Relaxed surfaces of La2Hf2O7 (Fd-3m)

Miller indices refer to the conventional cell with roughly a = 10.7 Å. A slab's termination, or an adsorbate's site, needn't be the most stable one. Unless it was free, the lattice is the bulk crystal's, which may come from another functional.

A (110) slab (8 Hf, 8 La and 28 O atoms), relaxed in r2SCAN with the first 12 atoms held:
44
Lattice="7.6184 0 0 0 10.7741 0 0 0 23.2584" pbc="T T F"
O 4.152 4.04 11.286
O 7.275 4.04 11.286
O 0.343 6.734 11.286
O 3.466 6.734 11.286
La 1.905 2.694 11.629
Hf 5.714 2.694 11.629
Hf 1.905 8.081 11.629
La 5.714 8.081 11.629
O 4.152 1.347 11.972
O 7.275 1.347 11.972
O 0.343 9.427 11.972
O 3.466 9.427 11.972
La 1.905 3.217 7.899
Hf 1.905 7.989 8.021
O 3.89 4.084 8.098
O 7.538 4.084 8.098
O 0.464 6.897 8.314
O 3.345 6.897 8.314
O 1.905 1.445 9.459
Hf 3.888 5.32 9.623
Hf 7.54 5.32 9.623
O 1.905 9.126 9.567
O 5.714 9.528 9.836
O 5.714 1.699 9.87
O 1.905 4.581 9.854
O 5.714 6.075 9.915
La 3.916 0.132 10.038
La 7.511 0.132 10.038
La 0.107 5.52 13.22
La 3.702 5.52 13.22
O 1.905 0.688 13.343
O 1.905 4.141 13.422
O 1.905 7.086 13.388
O 5.714 9.968 13.404
Hf 0.079 10.707 13.636
Hf 3.731 10.707 13.636
O 5.714 3.739 13.692
O 5.714 6.833 13.799
O 4.273 1.51 14.944
O 7.154 1.51 14.944
Hf 5.714 2.602 15.238
O 0.081 9.471 15.16
O 3.728 9.471 15.16
La 5.714 8.604 15.36

A (110) slab with OH added as an adsorbate (1 H, 8 Hf, 8 La and 29 O atoms, net moment 1 μB), relaxed in r2SCAN with the first 28 atoms held:
46
Lattice="7.6184 0 0 0 10.7741 0 0 0 23.2584" pbc="T T F"
La 1.905 3.217 6.649
O 3.89 4.084 6.848
O 7.538 4.084 6.848
Hf 1.905 7.989 6.771
O 0.464 6.897 7.064
O 3.345 6.897 7.064
O 1.905 1.445 8.209
O 1.905 9.126 8.317
Hf 3.888 5.32 8.373
Hf 7.54 5.32 8.373
O 5.714 1.699 8.62
O 1.905 4.581 8.604
O 5.714 9.528 8.586
O 5.714 6.075 8.665
La 3.916 0.132 8.788
La 7.511 0.132 8.788
O 4.152 4.04 10.036
O 7.275 4.04 10.036
O 0.343 6.734 10.036
O 3.466 6.734 10.036
La 1.905 2.694 10.379
Hf 5.714 2.694 10.379
Hf 1.905 8.081 10.379
La 5.714 8.081 10.379
O 4.152 1.347 10.722
O 7.275 1.347 10.722
O 0.343 9.427 10.722
O 3.466 9.427 10.722
La 0.095 5.507 12.002
La 3.714 5.507 12.002
O 1.904 0.681 12.081
O 1.904 4.142 12.124
O 1.904 7.077 12.136
O 5.714 9.992 12.185
Hf 0.065 0.009 12.37
Hf 3.743 0.008 12.369
O 5.712 3.707 12.354
O 5.714 6.907 12.534
O 4.239 1.417 13.729
O 7.19 1.421 13.727
O 0.124 9.342 13.868
O 3.684 9.34 13.866
Hf 5.712 2.593 13.973
La 5.714 8.653 14.064
O 5.712 3.879 15.498
H 5.676 3.896 16.452

A (110) slab with OH added as an adsorbate (1 H, 8 Hf, 8 La and 29 O atoms, net moment 1 μB), relaxed in HSE06+D4 with the first 28 atoms held:
46
Lattice="7.6184 0 0 0 10.7741 0 0 0 23.2584" pbc="T T F"
La 1.905 3.217 6.649
O 3.89 4.084 6.848
O 7.538 4.084 6.848
Hf 1.905 7.989 6.771
O 0.464 6.897 7.064
O 3.345 6.897 7.064
O 1.905 1.445 8.209
O 1.905 9.126 8.317
Hf 3.888 5.32 8.373
Hf 7.54 5.32 8.373
O 5.714 1.699 8.62
O 1.905 4.581 8.604
O 5.714 9.528 8.586
O 5.714 6.075 8.665
La 3.916 0.132 8.788
La 7.511 0.132 8.788
O 4.152 4.04 10.036
O 7.275 4.04 10.036
O 0.343 6.734 10.036
O 3.466 6.734 10.036
La 1.905 2.694 10.379
Hf 5.714 2.694 10.379
Hf 1.905 8.081 10.379
La 5.714 8.081 10.379
O 4.152 1.347 10.722
O 7.275 1.347 10.722
O 0.343 9.427 10.722
O 3.466 9.427 10.722
O 1.903 0.696 12.027
La 0.088 5.488 11.963
La 3.698 5.49 11.964
O 1.895 4.145 12.106
O 1.885 7.073 12.134
O 5.735 9.937 12.202
Hf 0.065 0.042 12.306
O 5.761 3.679 12.356
Hf 3.737 10.759 12.384
O 5.696 6.875 12.515
O 4.217 1.466 13.694
O 7.151 1.299 13.785
O 3.685 9.376 13.824
Hf 5.719 2.562 13.972
O 0.229 9.492 13.99
La 5.577 8.551 14.063
O 5.694 3.862 15.486
H 5.587 3.881 16.432

A (110) slab (8 Hf, 8 La and 28 O atoms), relaxed in HSE06+D4 with the first 28 atoms held:
44
Lattice="7.6184 0 0 0 10.7741 0 0 0 23.2584" pbc="T T F"
La 1.905 3.217 6.649
O 3.89 4.084 6.848
O 7.538 4.084 6.848
Hf 1.905 7.989 6.771
O 0.464 6.897 7.064
O 3.345 6.897 7.064
O 1.905 1.445 8.209
O 1.905 9.126 8.317
Hf 3.888 5.32 8.373
Hf 7.54 5.32 8.373
O 5.714 1.699 8.62
O 1.905 4.581 8.604
O 5.714 9.528 8.586
O 5.714 6.075 8.665
La 3.916 0.132 8.788
La 7.511 0.132 8.788
O 4.152 4.04 10.036
O 7.275 4.04 10.036
O 0.343 6.734 10.036
O 3.466 6.734 10.036
La 1.905 2.694 10.379
Hf 5.714 2.694 10.379
Hf 1.905 8.081 10.379
La 5.714 8.081 10.379
O 4.152 1.347 10.722
O 7.275 1.347 10.722
O 0.343 9.427 10.722
O 3.466 9.427 10.722
La 0.111 5.518 11.945
La 3.698 5.518 11.945
O 1.905 0.681 12.074
O 1.905 4.151 12.145
O 1.905 7.069 12.123
O 5.714 9.962 12.138
O 5.714 3.743 12.438
Hf 0.078 10.708 12.377
Hf 3.732 10.708 12.377
O 5.714 6.822 12.516
O 4.27 1.511 13.684
O 7.158 1.511 13.684
O 0.066 9.466 13.892
O 3.743 9.466 13.892
Hf 5.714 2.594 13.972
La 5.714 8.588 14.061

A (110) slab (8 Hf, 8 La and 28 O atoms), relaxed in RPBE with the first 12 atoms held:
44
Lattice="7.7188 0 0 0 10.9161 0 0 0 23.3588" pbc="T T F"
O 4.208 4.094 11.331
O 7.37 4.094 11.331
O 0.349 6.823 11.331
O 3.511 6.823 11.331
La 1.93 2.729 11.679
Hf 5.789 2.729 11.679
Hf 1.93 8.187 11.679
La 5.789 8.187 11.679
O 4.208 1.365 12.028
O 7.37 1.365 12.028
O 0.349 9.552 12.028
O 3.511 9.552 12.028
La 5.789 7.68 7.923
Hf 5.789 2.83 7.998
O 0.062 6.788 8.085
O 3.797 6.788 8.085
O 4.331 3.934 8.301
O 7.247 3.934 8.301
O 5.789 9.455 9.522
O 5.789 1.677 9.555
Hf 0.076 5.537 9.624
Hf 3.783 5.537 9.624
O 1.93 1.249 9.893
O 1.93 4.798 9.891
O 5.789 6.301 9.876
O 1.93 9.196 9.905
La 0.119 10.778 10.089
La 3.74 10.778 10.089
La 3.979 5.32 13.27
La 7.6 5.32 13.27
O 1.93 0.843 13.483
O 5.789 3.738 13.454
O 5.789 6.707 13.466
O 5.789 10.256 13.468
Hf 3.936 0.079 13.735
Hf 7.643 0.079 13.735
O 1.93 3.997 13.837
O 1.93 7.135 13.804
O 0.472 9.392 15.058
O 3.388 9.392 15.058
O 3.922 1.33 15.274
O 7.656 1.33 15.274
La 1.93 2.222 15.436
Hf 1.93 8.288 15.36

A (110) slab with H added as an adsorbate (1 H, 8 Hf, 8 La and 28 O atoms, net moment 1 μB), relaxed in RPBE with the first 28 atoms held:
45
Lattice="7.7188 0 0 0 10.9161 0 0 0 23.3588" pbc="T T F"
Hf 5.789 2.83 6.748
La 5.789 7.68 6.673
O 0.062 6.788 6.835
O 3.797 6.788 6.835
O 4.331 3.934 7.051
O 7.247 3.934 7.051
O 5.789 1.677 8.305
O 5.789 9.455 8.272
Hf 0.076 5.537 8.374
Hf 3.783 5.537 8.374
O 1.93 1.249 8.643
O 1.93 4.798 8.641
O 5.789 6.301 8.626
O 1.93 9.196 8.655
La 0.119 10.778 8.839
La 3.74 10.778 8.839
O 4.208 4.094 10.081
O 7.37 4.094 10.081
O 0.349 6.823 10.081
O 3.511 6.823 10.081
La 1.93 2.729 10.429
Hf 5.789 2.729 10.429
Hf 1.93 8.187 10.429
La 5.789 8.187 10.429
O 4.208 1.365 10.778
O 7.37 1.365 10.778
O 0.349 9.552 10.778
O 3.511 9.552 10.778
La 3.966 5.34 12.026
La 7.593 5.344 12.024
O 5.776 3.739 12.223
O 5.775 6.71 12.194
O 5.788 10.245 12.211
O 1.955 0.846 12.357
Hf 3.925 10.889 12.406
Hf 7.646 0.047 12.482
O 1.939 7.181 12.501
O 1.897 3.937 12.62
O 0.438 9.468 13.847
O 4.136 1.476 13.946
O 7.55 1.456 13.933
O 3.393 9.509 13.857
H 5.028 1.852 14.053
Hf 1.923 8.331 14.085
La 1.803 2.27 14.185
